Relaxed structures from a DFT study of interstitial C at the coincidence interface of RhAl(110) with O-terminated α-quartz SiO2(0001)

They can include metastable forms and reference structures, such as a clean host or a free molecule. Learned potentials proposed many of the starting structures, and made any amorphous part.

A periodic cell (Al64CRh64), relaxed in r2SCAN:
129
Lattice="11.9142 0 0 0 11.9142 0 0 0 11.9142" pbc="T T T"
Rh 2.987 0 0.009
Rh 5.95 0 0.009
Rh 0.012 2.994 0.009
Rh 2.987 2.985 0.009
Rh 5.95 2.985 0.009
Rh 8.925 2.993 0.009
Rh 0.004 5.968 0.009
Rh 2.985 5.966 0.009
Rh 5.953 5.966 0.009
Rh 8.934 5.968 0.009
Rh 0.004 8.932 0.009
Rh 2.984 8.934 0.009
Rh 5.953 8.934 0.009
Rh 8.934 8.931 0.009
Rh 0.012 11.906 0.009
Rh 8.925 11.906 0.009
Al 10.426 1.493 1.437
Al 1.503 1.493 1.486
Al 4.468 1.493 1.499
Al 7.435 1.493 1.486
Al 1.506 4.487 1.488
Al 4.469 4.476 1.5
Al 7.431 4.487 1.489
Al 10.426 4.483 1.486
Al 1.495 7.45 1.5
Al 4.468 7.45 1.505
Al 7.442 7.45 1.5
Al 10.426 7.45 1.5
Al 1.506 10.413 1.488
Al 4.468 10.423 1.5
Al 7.432 10.413 1.488
Al 10.426 10.416 1.486
Rh 0.025 3.006 2.945
Rh 8.912 3.006 2.944
Rh 0.025 11.894 2.944
Rh 8.912 11.893 2.945
Rh 2.986 0 2.983
Rh 5.952 0 2.983
Rh 2.985 2.985 2.983
Rh 5.951 2.985 2.983
Rh 0.004 5.967 2.983
Rh 2.981 5.962 2.992
Rh 5.956 5.962 2.991
Rh 8.933 5.967 2.984
Rh 0.004 8.933 2.984
Rh 2.981 8.937 2.991
Rh 5.956 8.938 2.992
Rh 8.933 8.933 2.983
Al 10.425 1.492 4.121
Al 1.503 1.493 4.451
Al 4.469 1.493 4.481
Al 7.435 1.493 4.451
Al 1.489 4.47 4.475
Al 4.469 4.469 4.48
Al 7.448 4.47 4.475
Al 10.426 4.481 4.452
Al 1.488 7.45 4.48
Al 4.469 7.45 4.481
Al 7.449 7.45 4.48
Al 10.426 7.45 4.481
Al 1.489 10.429 4.475
Al 4.468 10.431 4.48
Al 7.448 10.429 4.475
Al 10.426 10.418 4.452
Rh 2.98 0.002 5.966
Rh 5.956 0.003 5.966
C 10.426 1.493 5.966
Rh 0.022 2.997 5.966
Rh 2.981 2.983 5.966
Rh 5.957 2.983 5.966
Rh 8.915 2.997 5.966
Rh 0.001 5.96 5.966
Rh 2.98 5.962 5.966
Rh 5.957 5.962 5.966
Rh 8.936 5.961 5.966
Rh 0.001 8.938 5.966
Rh 2.98 8.938 5.966
Rh 5.957 8.938 5.966
Rh 8.936 8.94 5.966
Rh 0.022 11.903 5.966
Rh 8.915 11.903 5.966
Al 1.503 1.493 7.481
Al 4.469 1.493 7.452
Al 7.434 1.493 7.481
Al 1.49 4.47 7.457
Al 4.469 4.469 7.452
Al 7.448 4.47 7.457
Al 10.425 4.481 7.48
Al 1.488 7.45 7.452
Al 4.469 7.45 7.451
Al 7.45 7.45 7.452
Al 10.425 7.45 7.452
Al 1.49 10.429 7.457
Al 4.469 10.431 7.452
Al 7.448 10.429 7.457
Al 10.425 10.418 7.48
Al 10.426 1.493 7.811
Rh 2.986 0 8.949
Rh 5.952 0 8.949
Rh 2.986 2.985 8.949
Rh 5.952 2.985 8.949
Rh 0.004 5.966 8.949
Rh 2.981 5.962 8.941
Rh 5.957 5.962 8.941
Rh 8.933 5.967 8.948
Rh 0.004 8.933 8.948
Rh 2.981 8.937 8.941
Rh 5.957 8.937 8.941
Rh 8.934 8.933 8.949
Rh 0.025 3.006 8.988
Rh 8.913 3.006 8.988
Rh 0.025 11.894 8.988
Rh 8.913 11.894 8.988
Al 1.503 1.493 10.447
Al 4.469 1.493 10.433
Al 7.435 1.493 10.447
Al 1.506 4.487 10.444
Al 4.469 4.476 10.433
Al 7.432 4.487 10.444
Al 10.425 4.483 10.447
Al 1.495 7.45 10.432
Al 4.469 7.45 10.427
Al 7.443 7.45 10.432
Al 10.426 7.45 10.433
Al 1.506 10.413 10.444
Al 4.468 10.424 10.432
Al 7.432 10.413 10.444
Al 10.426 10.416 10.446
Al 10.426 1.493 10.495

A periodic cell (Al64CRh64), relaxed in r2SCAN:
129
Lattice="11.9142 0 0 0 11.9142 0 0 0 11.9142" pbc="T T T"
C 1.483 0.006 0.002
Rh 3.36 0.007 0.003
Rh 6.047 0.006 0.003
Rh 8.832 0.005 0.002
Rh 11.52 0.002 0.001
Rh 3.007 2.962 0.002
Rh 5.97 3.007 0.003
Rh 8.91 3.007 0.003
Rh 11.872 2.963 0.003
Rh 2.968 5.96 0.003
Rh 5.946 5.962 0.002
Rh 8.934 5.963 0.003
Rh 11.911 5.964 0.002
Rh 5.97 8.917 0.002
Rh 8.909 8.918 0.002
Rh 3.007 8.961 0.002
Rh 11.872 8.963 0.003
Al 1.482 1.487 1.486
Al 4.54 1.528 1.525
Al 7.44 1.5 1.498
Al 10.34 1.526 1.523
Al 1.482 4.452 1.468
Al 4.457 4.473 1.491
Al 7.44 4.485 1.497
Al 10.423 4.474 1.49
Al 7.439 7.439 1.497
Al 1.483 7.472 1.469
Al 4.457 7.451 1.49
Al 10.422 7.451 1.491
Al 1.483 10.439 1.485
Al 4.539 10.398 1.524
Al 7.439 10.424 1.498
Al 10.339 10.397 1.525
Rh 3.009 0.005 2.959
Rh 5.97 0.005 3.004
Rh 8.909 0.005 3.004
Rh 11.87 0.005 2.96
Rh 2.971 2.98 2.978
Rh 5.96 2.998 2.996
Rh 8.92 2.998 2.995
Rh 11.908 2.98 2.978
Rh 0 5.962 2.974
Rh 2.966 5.962 2.974
Rh 5.946 5.962 2.984
Rh 8.933 5.962 2.985
Rh 2.971 8.945 2.978
Rh 5.96 8.927 2.996
Rh 8.92 8.926 2.996
Rh 11.908 8.945 2.978
Al 1.482 1.471 4.451
Al 4.457 1.493 4.472
Al 7.44 1.499 4.484
Al 10.422 1.493 4.473
Al 1.482 4.468 4.466
Al 4.449 4.472 4.47
Al 7.44 4.484 4.481
Al 10.431 4.472 4.47
Al 7.44 7.441 4.481
Al 1.483 7.456 4.466
Al 4.449 7.452 4.47
Al 10.431 7.452 4.47
Al 4.457 10.431 4.472
Al 7.44 10.425 4.484
Al 10.422 10.432 4.472
Al 1.483 10.454 4.451
Rh 2.968 0.005 5.959
Rh 5.946 0.005 5.959
Rh 8.934 0.005 5.96
Rh 11.911 0.005 5.96
Rh 0 2.977 5.959
Rh 2.965 2.977 5.96
Rh 5.946 2.988 5.959
Rh 8.933 2.988 5.959
Rh -0.001 5.963 5.959
Rh 2.966 5.962 5.96
Rh 5.942 5.962 5.959
Rh 8.937 5.962 5.96
Rh 0 8.947 5.959
Rh 2.965 8.947 5.96
Rh 5.946 8.936 5.96
Rh 8.933 8.936 5.96
Al 4.457 1.493 7.447
Al 7.44 1.499 7.435
Al 10.422 1.493 7.447
Al 4.449 4.472 7.449
Al 7.44 4.484 7.438
Al 10.431 4.472 7.449
Al 7.439 7.441 7.438
Al 4.449 7.452 7.449
Al 10.431 7.452 7.449
Al 4.457 10.432 7.446
Al 7.439 10.425 7.435
Al 10.422 10.432 7.447
Al 1.482 1.471 7.468
Al 1.482 4.468 7.453
Al 1.483 7.456 7.453
Al 1.483 10.454 7.468
Rh 5.97 0.005 8.915
Rh 8.909 0.005 8.915
Rh 2.971 2.98 8.941
Rh 5.96 2.998 8.923
Rh 8.92 2.998 8.924
Rh 11.908 2.98 8.941
Rh 0 5.962 8.945
Rh 2.965 5.962 8.945
Rh 5.946 5.962 8.934
Rh 8.933 5.962 8.935
Rh 2.972 8.944 8.941
Rh 5.959 8.927 8.924
Rh 8.919 8.927 8.923
Rh 11.908 8.944 8.941
Rh 3.009 0.005 8.959
Rh 11.87 0.005 8.96
Al 1.482 1.486 10.434
Al 4.54 1.527 10.394
Al 7.44 1.5 10.421
Al 10.34 1.527 10.396
Al 4.457 4.473 10.428
Al 7.44 4.485 10.422
Al 10.423 4.474 10.429
Al 7.439 7.439 10.422
Al 4.457 7.45 10.429
Al 10.422 7.451 10.428
Al 1.483 10.438 10.434
Al 4.539 10.398 10.396
Al 7.439 10.424 10.421
Al 10.339 10.397 10.394
Al 1.482 4.452 10.45
Al 1.483 7.472 10.451

A periodic cell (Al61CO72Rh61Si30), relaxed in r2SCAN with the first 38 atoms held:
225
Lattice="0 8.4245 0 -14.8926 0 0 0.5693 0.2004 23.4122" pbc="T T T"
Al -10.177 3.389 0.026
Al -4.3 7.672 0.021
Rh -2.67 1.131 0.125
Al -13.15 7.569 0.123
Rh -14.691 1.071 0.217
Rh -8.863 1.084 0.192
Rh -11.723 1.167 0.22
Rh -5.828 1.233 0.186
Rh -11.788 5.259 0.218
Rh -14.634 5.407 0.199
Rh -8.808 5.444 0.193
Rh -5.75 5.397 0.224
Rh -2.781 5.425 0.198
Si -7.641 7.001 20.704
Si -2.621 7.114 20.727
Si -10.2 2.523 20.787
Si -0.187 2.791 20.788
Si -5.125 2.963 20.756
Si -12.622 6.789 20.821
O -1.437 8.027 21.31
O -3.936 3.695 21.536
O -11.61 2.44 21.59
O -14.025 6.661 21.62
O -8.972 6.839 21.62
O -6.437 7.47 21.654
O -1.427 2.673 21.831
O -6.325 2.757 21.832
O -9.073 2.814 21.922
O -14.063 3.468 21.922
O -3.625 6.866 21.979
O -11.574 7.216 22.04
Al -0.347 7.653 22.608
Al -12.498 3.417 22.828
Al -9.851 7.687 22.899
Al -3.614 3.521 23.243
Al -6.742 3.625 23.315
Al -0.682 3.595 23.274
Al -6.664 7.776 23.361
Al -1.288 1.235 2.143
Al -7.279 1.257 2.136
Al -4.257 1.265 2.082
Rh -2.769 3.336 2.109
Rh -14.692 3.361 2.127
Al -7.255 5.482 2.129
Al -1.297 5.468 2.117
Al -10.228 1.247 2.175
Al -13.203 1.256 2.169
Rh -11.709 3.344 2.184
Rh -8.72 3.373 2.157
Rh -5.759 3.369 2.153
Al -13.2 5.447 2.194
Al -10.232 5.476 2.168
Al -4.264 5.465 2.153
Rh -14.704 7.538 2.189
Rh -11.684 7.564 2.185
Rh -8.732 7.579 2.186
Rh -5.758 7.594 2.161
Rh -2.791 7.592 2.163
Rh -2.784 1.266 4.247
Al -13.201 3.356 4.214
Al -10.225 3.367 4.221
Al -7.238 3.371 4.222
Al -4.273 3.36 4.187
Al -1.283 3.358 4.177
Rh -2.78 5.46 4.241
Al -13.2 7.568 4.212
Al -7.257 7.583 4.221
Al -4.261 7.582 4.209
Al -1.301 7.566 4.221
Rh -14.69 1.247 4.252
Rh -11.709 1.258 4.286
Rh -8.734 1.28 4.279
Rh -5.758 1.264 4.253
Rh -14.697 5.464 4.271
Rh -11.708 5.474 4.283
Rh -8.729 5.474 4.277
Rh -5.761 5.485 4.263
Al -10.206 7.577 4.252
Al -1.29 1.248 6.342
Rh -14.689 3.36 6.3
Rh -11.704 3.372 6.332
Rh -8.736 3.382 6.343
Rh -5.767 3.375 6.329
Rh -2.791 3.362 6.277
Rh -14.688 7.571 6.322
Rh -11.714 7.582 6.341
Rh -5.767 7.583 6.332
Rh -2.784 7.569 6.316
Al -13.198 1.251 6.376
Al -10.215 1.265 6.398
Al -7.245 1.263 6.386
Al -4.28 1.254 6.358
Al -13.201 5.473 6.383
Al -10.218 5.476 6.392
Al -7.246 5.484 6.394
Al -4.272 5.473 6.363
Al -1.298 5.468 6.367
Rh -8.726 7.591 6.351
Al -1.302 3.341 8.332
Rh -14.677 1.241 8.415
Rh -5.76 1.247 8.447
Rh -2.78 1.241 8.369
Rh -11.705 1.271 8.439
Al -4.291 3.346 8.389
Al -13.192 3.356 8.396
Al -7.262 3.373 8.438
Rh -2.801 5.442 8.391
Rh -14.684 5.464 8.422
Rh -11.711 5.464 8.45
Rh -8.729 5.5 8.449
Al -10.239 7.584 8.441
Al -4.314 7.571 8.439
Al -1.252 7.568 8.436
Rh -8.729 1.264 8.457
Al -10.223 3.376 8.48
Rh -5.763 5.494 8.471
Al -13.218 7.571 8.466
Al -7.228 7.597 8.517
Rh -11.789 3.281 10.398
Rh -8.723 3.339 10.396
Rh -5.726 3.301 10.382
Rh 0.069 3.44 10.351
Rh -2.784 3.458 10.402
Rh -2.757 7.449 10.359
Rh -11.754 7.533 10.382
Rh -8.787 7.536 10.405
Rh 0.189 7.422 10.502
Rh -5.705 7.604 10.546
Al -13.301 1.238 10.718
Al -4.121 1.218 10.687
Al -10.265 1.307 10.694
Al -7.27 5.559 10.666
Rh -1.346 1.17 10.763
Al -13.207 5.426 10.783
Al -10.196 5.467 10.775
Al -7.19 1.267 10.898
Al -1.342 5.443 10.907
Al -4.285 5.518 10.873
C -1.327 2.779 11.539
O -9.837 0.317 12.123
O -12.633 4.476 12.202
O -7.157 4.665 12.209
O -13.258 1.371 12.448
O -4.079 1.465 12.538
O -10.375 5.665 12.515
O -7.573 1.456 12.621
Al -1.727 7.507 12.604
Al -3.974 3.288 12.704
O -4.647 5.08 12.663
O -1.498 5.66 12.756
O -5.429 7.64 12.785
O -0.118 7.91 13.084
Si -8.751 0.597 13.318
Si -11.481 4.816 13.318
Si -6.109 4.798 13.412
Si -4.483 0.219 13.526
Si -13.894 0.523 13.637
O -2.707 3.48 13.832
O -10.746 3.505 13.927
O -8.143 7.648 13.922
O -5.492 3.333 13.996
Si -1.662 4.649 14.044
O -2.967 7.883 14.012
O -12.692 8.118 14.341
O -0.256 4.017 14.511
O -9.521 1.302 14.556
O -12.219 5.539 14.563
O -6.785 5.524 14.675
O 0.266 1.423 14.768
O -4.925 0.959 14.901
Si -10.277 2.586 15.159
O -2.215 5.628 15.209
Si -7.718 6.776 15.193
Si -5.353 2.434 15.399
Si -12.648 6.869 15.352
Si -0.169 2.757 15.532
Si -2.756 7.091 15.518
O -11.585 2.2 16.031
O -9.071 6.35 15.983
O -14.113 6.717 16.032
O -6.795 2.405 16.06
O -1.603 2.538 16.242
O -9.247 3.309 16.189
O -4.204 7.018 16.16
O -6.787 7.554 16.265
O -4.229 3.07 16.361
O -1.634 7.801 16.421
O -11.569 7.141 16.515
O -13.987 3.125 16.669
Si -7.914 3.021 17.049
Si -10.085 6.961 17.096
Si -0.263 7.254 17.135
Si -5.451 7.361 17.142
Si -12.506 2.82 17.199
Si -2.838 2.92 17.197
O -9.607 8.418 17.595
O -7.399 4.417 17.653
O -11.918 4.209 17.768
O -5.165 0.332 17.897
O 0.327 8.515 17.949
O -2.532 4.303 17.977
O -0.559 6.031 18.141
O -5.555 6.147 18.192
O -2.987 1.741 18.283
O -8.119 1.992 18.271
O -12.572 1.761 18.417
O -10.145 6.004 18.405
Si -8.86 0.684 18.843
Si -6.454 4.973 18.839
Si -4.049 0.757 18.993
Si -11.096 4.848 18.997
Si -1.425 4.947 18.964
Si -13.586 0.702 19.072
O -5.537 3.785 19.418
O -0.452 3.782 19.547
O -3.303 7.837 19.458
O -7.825 8.069 19.496
O -10.196 3.733 19.716
O -12.693 7.959 19.73
O -9.9 1.14 20.004
O -7.345 5.556 20.041
O -12.137 5.435 20.105
O 0.437 1.425 20.228
O -2.114 5.668 20.217
O -4.714 1.474 20.258

A periodic cell (Al61CO72Rh61Si30), relaxed in r2SCAN with the first 38 atoms held:
225
Lattice="0 8.4245 0 -14.8926 0 0 0.5693 0.2004 23.4122" pbc="T T T"
Al -10.177 3.389 0.026
Al -4.3 7.672 0.021
Rh -2.67 1.131 0.125
Al -13.15 7.569 0.123
Rh -14.691 1.071 0.217
Rh -8.863 1.084 0.192
Rh -11.723 1.167 0.22
Rh -5.828 1.233 0.186
Rh -11.788 5.259 0.218
Rh -14.634 5.407 0.199
Rh -8.808 5.444 0.193
Rh -5.75 5.397 0.224
Rh -2.781 5.425 0.198
Si -7.641 7.001 20.704
Si -2.621 7.114 20.727
Si -10.2 2.523 20.787
Si -0.187 2.791 20.788
Si -5.125 2.963 20.756
Si -12.622 6.789 20.821
O -1.437 8.027 21.31
O -3.936 3.695 21.536
O -11.61 2.44 21.59
O -14.025 6.661 21.62
O -8.972 6.839 21.62
O -6.437 7.47 21.654
O -1.427 2.673 21.831
O -6.325 2.757 21.832
O -9.073 2.814 21.922
O -14.063 3.468 21.922
O -3.625 6.866 21.979
O -11.574 7.216 22.04
Al -0.347 7.653 22.608
Al -12.498 3.417 22.828
Al -9.851 7.687 22.899
Al -3.614 3.521 23.243
Al -6.742 3.625 23.315
Al -0.682 3.595 23.274
Al -6.664 7.776 23.361
Al -1.294 1.247 2.137
Al -7.288 1.265 2.131
Al -4.265 1.275 2.077
Rh -2.78 3.344 2.101
Rh -14.698 3.37 2.121
Al -7.263 5.489 2.126
Al -4.272 5.473 2.147
Al -1.302 5.476 2.11
Al -13.208 1.267 2.164
Al -10.233 1.255 2.172
Rh -11.715 3.351 2.179
Rh -8.728 3.38 2.156
Rh -5.77 3.376 2.15
Al -13.204 5.456 2.189
Al -10.238 5.483 2.164
Rh -14.713 7.545 2.178
Rh -11.69 7.571 2.181
Rh -8.741 7.585 2.179
Rh -5.769 7.602 2.153
Rh -2.799 7.602 2.155
Rh -14.701 1.264 4.235
Rh -5.777 1.278 4.242
Rh -2.799 1.289 4.231
Al -13.211 3.37 4.207
Al -10.239 3.378 4.218
Al -7.254 3.384 4.217
Al -4.285 3.375 4.183
Al -1.297 3.373 4.167
Rh -2.794 5.47 4.224
Al -13.211 7.582 4.198
Al -10.213 7.588 4.244
Al -7.275 7.595 4.212
Al -4.282 7.597 4.188
Al -1.311 7.581 4.202
Rh -11.719 1.27 4.279
Rh -8.749 1.292 4.275
Rh -14.708 5.478 4.256
Rh -11.718 5.486 4.276
Rh -8.742 5.485 4.274
Rh -5.777 5.499 4.254
Al -4.31 1.28 6.333
Al -1.307 1.274 6.316
Rh -14.707 3.379 6.283
Rh -11.721 3.391 6.329
Rh -8.757 3.395 6.34
Rh -5.791 3.395 6.317
Rh -2.808 3.389 6.28
Al -4.294 5.495 6.343
Al -1.312 5.491 6.339
Rh -14.701 7.596 6.291
Rh -11.724 7.595 6.324
Rh -8.745 7.604 6.348
Rh -5.795 7.604 6.316
Rh -2.814 7.595 6.263
Al -13.207 1.275 6.356
Al -10.233 1.281 6.397
Al -7.27 1.281 6.379
Al -13.216 5.487 6.368
Al -10.235 5.489 6.39
Al -7.268 5.499 6.388
Rh -2.816 1.28 8.325
Al -1.303 3.388 8.343
Al -1.317 7.607 8.336
Rh -11.727 1.291 8.43
Rh -5.789 1.277 8.437
Rh 0.195 1.269 8.376
Al -13.223 3.389 8.397
Al -7.293 3.392 8.432
Al -4.337 3.395 8.383
Rh -8.75 5.514 8.447
Rh -2.817 5.504 8.352
Rh 0.189 5.504 8.388
Al -13.214 7.61 8.403
Al -10.266 7.601 8.442
Al -4.344 7.618 8.387
Rh -8.753 1.273 8.456
Al -10.249 3.387 8.482
Rh -11.732 5.474 8.452
Rh -5.783 5.512 8.455
Al -7.248 7.616 8.519
Rh 0.139 3.441 10.307
Rh -2.874 3.46 10.293
Rh -2.807 7.423 10.333
Rh -11.819 3.258 10.411
Rh -8.757 3.339 10.394
Rh -5.802 3.309 10.399
Rh 0.081 7.425 10.4
Rh -11.818 7.546 10.371
Rh -8.813 7.537 10.405
Rh -5.698 7.592 10.531
Al -4.194 1.279 10.643
Rh -1.365 1.375 10.587
Al -10.296 1.303 10.715
Al -7.294 5.567 10.67
Al -13.358 1.242 10.775
Al -13.215 5.445 10.776
Al -10.225 5.468 10.769
Al -7.214 1.253 10.905
Al -1.376 5.329 10.866
Al -4.319 5.464 10.864
C -1.419 8.216 11.414
O -9.85 0.295 12.133
O -12.661 4.472 12.204
O -7.053 4.632 12.184
O -13.471 1.12 12.498
O -3.999 1.367 12.507
O -10.379 5.627 12.515
O -7.579 1.418 12.634
Al -3.912 3.222 12.622
O -4.551 5.063 12.684
O -1.436 5.56 12.742
O -5.383 7.58 12.789
Al -1.482 7.315 13.083
Si -8.76 0.561 13.328
Si -11.49 4.787 13.319
Si -6.019 4.777 13.405
Si -4.432 0.158 13.524
O -2.56 3.314 13.682
Si -13.827 0.435 13.89
O -10.77 3.46 13.918
O -8.145 7.608 13.926
O -0.054 7.71 13.858
O -5.415 3.293 13.968
Si -1.62 4.531 14.023
O -2.954 7.78 14.101
O -0.193 4.02 14.546
O -12.51 8.141 14.507
O -9.529 1.267 14.567
O -12.199 5.518 14.574
O -6.725 5.5 14.657
O -4.872 0.921 14.89
O -14.38 1.513 14.954
Si -10.266 2.567 15.162
O -2.266 5.509 15.15
Si -7.666 6.744 15.185
Si -5.291 2.404 15.376
Si -12.554 6.824 15.438
Si -0.065 2.821 15.635
Si -2.76 6.962 15.597
O -8.984 6.3 16.02
O -11.56 2.225 16.074
O -6.727 2.407 16.052
O -9.193 3.294 16.147
O -13.988 6.658 16.173
O -4.192 6.912 16.246
O -6.738 7.551 16.24
O -1.526 2.556 16.275
O -4.151 3.052 16.315
O -1.604 7.652 16.465
O -11.472 7.021 16.602
O -13.934 3.28 16.781
Si -7.868 3.017 17.024
Si -9.976 6.926 17.141
Si -12.451 2.872 17.25
Si -2.789 2.93 17.2
Si -0.198 7.221 17.192
Si -5.446 7.357 17.175
O -7.369 4.417 17.638
O -9.537 8.414 17.576
O -11.793 4.238 17.784
O -5.127 0.348 17.874
O -2.503 4.335 17.955
O 0.331 8.544 17.952
O -0.495 6.038 18.239
O -2.959 1.763 18.296
O -8.081 2 18.256
O -5.591 6.187 18.262
O -12.558 1.794 18.449
O -10.018 6.022 18.49
Si -8.828 0.699 18.837
Si -6.469 4.973 18.858
Si -4.026 0.77 18.99
Si -11.017 4.883 19.034
Si -1.415 4.951 18.987
Si -13.574 0.718 19.081
O -5.538 3.789 19.421
O -0.464 3.766 19.546
O -3.289 7.844 19.452
O -7.802 8.083 19.504
O -12.693 7.961 19.728
O -10.149 3.751 19.752
O -9.89 1.155 19.979
O -12.107 5.448 20.105
O -7.371 5.542 20.057
O 0.442 1.424 20.24
O -4.71 1.478 20.249
O -2.134 5.657 20.228

A periodic cell (Al61CO72Rh61Si30), relaxed in r2SCAN with the first 38 atoms held:
225
Lattice="0 8.4245 0 -14.8926 0 0 0.5693 0.2004 23.4122" pbc="T T T"
Al -10.177 3.389 0.026
Al -4.3 7.672 0.021
Rh -2.67 1.131 0.125
Al -13.15 7.569 0.123
Rh -14.691 1.071 0.217
Rh -8.863 1.084 0.192
Rh -11.723 1.167 0.22
Rh -5.828 1.233 0.186
Rh -11.788 5.259 0.218
Rh -14.634 5.407 0.199
Rh -8.808 5.444 0.193
Rh -5.75 5.397 0.224
Rh -2.781 5.425 0.198
Si -7.641 7.001 20.704
Si -2.621 7.114 20.727
Si -10.2 2.523 20.787
Si -0.187 2.791 20.788
Si -5.125 2.963 20.756
Si -12.622 6.789 20.821
O -1.437 8.027 21.31
O -3.936 3.695 21.536
O -11.61 2.44 21.59
O -14.025 6.661 21.62
O -8.972 6.839 21.62
O -6.437 7.47 21.654
O -1.427 2.673 21.831
O -6.325 2.757 21.832
O -9.073 2.814 21.922
O -14.063 3.468 21.922
O -3.625 6.866 21.979
O -11.574 7.216 22.04
Al -0.347 7.653 22.608
Al -12.498 3.417 22.828
Al -9.851 7.687 22.899
Al -3.614 3.521 23.243
Al -6.742 3.625 23.315
Al -0.682 3.595 23.274
Al -6.664 7.776 23.361
Al -1.293 1.238 2.135
Al -7.282 1.261 2.13
Al -4.262 1.268 2.077
Rh -2.777 3.337 2.102
Rh -14.695 3.365 2.121
Al -7.261 5.484 2.128
Al -4.269 5.467 2.146
Al -1.299 5.469 2.111
Al -13.204 1.26 2.166
Al -10.232 1.251 2.173
Rh -11.71 3.348 2.188
Rh -8.724 3.376 2.159
Rh -5.766 3.372 2.151
Al -13.201 5.45 2.192
Al -10.234 5.478 2.168
Rh -14.708 7.539 2.18
Rh -11.686 7.565 2.186
Rh -8.737 7.581 2.185
Rh -5.765 7.596 2.156
Rh -2.798 7.595 2.155
Rh -14.702 1.251 4.231
Rh -5.768 1.269 4.245
Rh -2.795 1.274 4.234
Al -13.208 3.361 4.209
Al -10.232 3.374 4.225
Al -7.242 3.377 4.222
Al -4.281 3.364 4.183
Al -1.295 3.362 4.164
Rh -2.79 5.461 4.223
Al -13.207 7.573 4.204
Al -7.262 7.587 4.217
Al -4.273 7.587 4.195
Al -1.313 7.569 4.202
Rh -11.714 1.262 4.29
Rh -8.737 1.285 4.274
Rh -14.704 5.469 4.258
Rh -11.712 5.482 4.293
Rh -8.737 5.479 4.282
Rh -5.769 5.49 4.258
Al -10.209 7.581 4.251
Al -13.243 1.265 6.345
Al -4.296 1.264 6.347
Al -1.309 1.256 6.33
Rh -14.709 3.363 6.274
Rh -11.715 3.379 6.346
Rh -8.74 3.392 6.347
Rh -5.772 3.382 6.33
Rh -2.804 3.369 6.276
Al -1.319 5.471 6.337
Rh -14.707 7.579 6.29
Rh -5.775 7.591 6.328
Rh -2.805 7.577 6.284
Al -10.192 1.276 6.374
Al -7.242 1.272 6.381
Al -13.203 5.475 6.374
Al -10.235 5.482 6.405
Al -7.246 5.489 6.387
Al -4.282 5.478 6.352
Rh -11.72 7.594 6.355
Rh -8.731 7.593 6.352
Al -1.328 3.349 8.335
Rh -2.813 1.242 8.352
Rh -11.743 1.289 8.37
Rh -8.734 1.276 8.446
Rh -5.76 1.26 8.449
Rh 0.159 1.252 8.387
Al -13.27 3.388 8.386
Al -7.254 3.375 8.435
Al -4.288 3.371 8.41
Rh -2.808 5.474 8.371
Rh 0.184 5.468 8.364
Al -13.277 7.566 8.394
Al -10.223 7.583 8.44
Al -4.318 7.577 8.437
Al -1.307 7.584 8.38
Al -10.22 3.388 8.483
Rh -8.73 5.504 8.451
Rh -5.768 5.498 8.465
Al -7.218 7.612 8.504
Rh -11.724 5.459 8.556
Rh -2.816 3.427 10.348
Rh 0.059 3.428 10.297
Rh -11.867 3.126 10.428
Rh -5.74 3.317 10.405
Rh -8.714 3.356 10.404
Rh 0.108 7.418 10.386
Rh -8.75 7.544 10.406
Rh -2.759 7.453 10.362
Rh -11.852 7.72 10.352
C -11.946 1.217 10.466
Rh -5.704 7.602 10.547
Al -4.115 1.222 10.687
Rh -1.407 1.23 10.679
Al -13.263 5.458 10.74
Al -10.178 5.517 10.722
Al -7.246 5.566 10.675
Al -9.966 1.301 10.825
Al -1.367 5.404 10.846
Al -4.269 5.51 10.883
Al -7.113 1.292 10.98
Al -13.865 1.223 11.14
O -12.612 4.444 12.102
O -9.716 0.241 12.216
O -7.108 4.651 12.211
O -4.08 1.405 12.54
O -10.394 5.657 12.454
Al -1.63 7.505 12.601
O -7.495 1.449 12.712
Al -3.985 3.235 12.661
O -4.596 5.066 12.679
O -1.388 5.635 12.698
O -13.645 1.563 12.806
O -5.465 7.598 12.77
Si -11.486 4.799 13.262
Si -8.669 0.585 13.414
Si -6.059 4.786 13.419
Si -4.493 0.154 13.52
O -2.534 3.37 13.558
O -0.32 7.962 13.59
O -10.732 3.505 13.888
Si -14.035 0.553 13.975
O -5.438 3.309 13.987
Si -1.594 4.586 13.951
O -8.078 7.642 14.021
O -3.018 7.789 13.977
O -12.714 8.127 14.398
O -0.205 3.967 14.497
O -12.249 5.536 14.479
O -9.51 1.315 14.594
O -6.744 5.482 14.694
O -4.941 0.911 14.893
O -2.279 5.502 15.105
Si -10.29 2.607 15.156
O 0.356 1.401 15.253
Si -7.667 6.723 15.255
Si -5.362 2.39 15.385
Si -12.632 6.834 15.352
Si -2.754 6.987 15.459
Si -0.145 2.854 15.681
O -11.632 2.272 16.001
O -6.817 2.397 16.018
O -9.022 6.291 16.03
O -14.061 6.656 16.093
O -9.26 3.329 16.19
O -4.178 6.942 16.165
O -1.625 2.7 16.29
O -6.749 7.5 16.325
O -4.253 3.046 16.353
O -1.628 7.683 16.37
O -11.515 7.061 16.484
O -13.984 3.366 16.782
Si -7.915 3.026 17.03
Si -10.047 6.938 17.109
Si -0.267 7.2 17.136
Si -12.513 2.875 17.214
Si -2.887 2.964 17.236
Si -5.393 7.322 17.167
O -7.37 4.414 17.634
O -9.592 8.416 17.572
O -11.825 4.203 17.8
O -5.125 0.315 17.886
O 0.266 8.463 17.991
O -2.643 4.337 18.051
O -0.586 5.979 18.135
O -5.507 6.13 18.239
O -2.98 1.751 18.289
O -8.114 1.995 18.252
O -12.621 1.74 18.359
O -10.113 6.039 18.458
Si -8.857 0.688 18.829
Si -6.447 4.967 18.842
Si -4.033 0.757 18.997
Si -11.052 4.868 19.034
Si -1.463 4.934 18.985
Si -13.611 0.684 19.06
O -5.549 3.765 19.416
O -0.492 3.756 19.539
O -3.286 7.834 19.451
O -7.829 8.079 19.502
O -12.695 7.956 19.723
O -10.152 3.761 19.757
O -9.911 1.154 19.976
O -7.349 5.557 20.032
O -12.129 5.432 20.119
O 0.448 1.428 20.231
O -4.709 1.471 20.26
O -2.098 5.666 20.257
